Relaxed surfaces of Ti3CO (C2/c)

Miller indices refer to the conventional cell with roughly a = 10.0 Å, b = 9.1 Å, c = 5.3 Å, beta = 98.2°. A slab's termination, or an adsorbate's site, needn't be the most stable one. Unless it was free, the lattice is the bulk crystal's, which may come from another functional.

A (110) slab with H added as an adsorbate (C8HO8Ti24), relaxed in r2SCAN with the first 29 atoms held:
41
Lattice="5.2339 0 0 0.686 6.6898 0 0 0 27.2733" pbc="T T F"
Ti 3.867 0.792 6.208
O 3.797 5.634 6.361
C 2.28 1.772 6.75
Ti 3.09 3.729 6.861
O 1.325 4.553 7.38
Ti 2.244 6.538 7.37
Ti 0.6 2.595 7.582
C 4.927 0.722 7.931
Ti 4.91 5.46 8.151
Ti 3.19 1.625 8.777
Ti 1.971 4.355 9.407
Ti 0.377 0.608 9.911
C 5.518 5.363 10.144
Ti 4.593 3.488 10.358
O 3.93 1.494 10.755
Ti 3.754 6.175 10.9
C 2.904 4.326 11.27
Ti 2.24 2.381 11.581
O 1.306 0.47 11.883
Ti 1.155 5.201 12.017
Ti 4.764 1.489 12.757
O 4.614 6.22 12.89
Ti 3.68 4.309 13.192
C 3.016 2.364 13.503
Ti 2.166 0.515 13.873
O 1.99 5.196 14.019
Ti 1.327 3.202 14.416
C 0.402 1.327 14.63
Ti 5.543 6.082 14.862
Ti 3.945 2.325 15.371
Ti 2.731 5.067 15.989
Ti 0.997 1.228 16.627
C 0.983 5.973 16.838
Ti 5.323 4.105 17.17
Ti 3.653 0.165 17.384
O 4.578 2.124 17.391
Ti 2.814 2.996 17.893
C 3.649 4.934 18.008
O 2.109 1.059 18.416
Ti 2.052 5.88 18.545
H 1.288 4.036 18.799
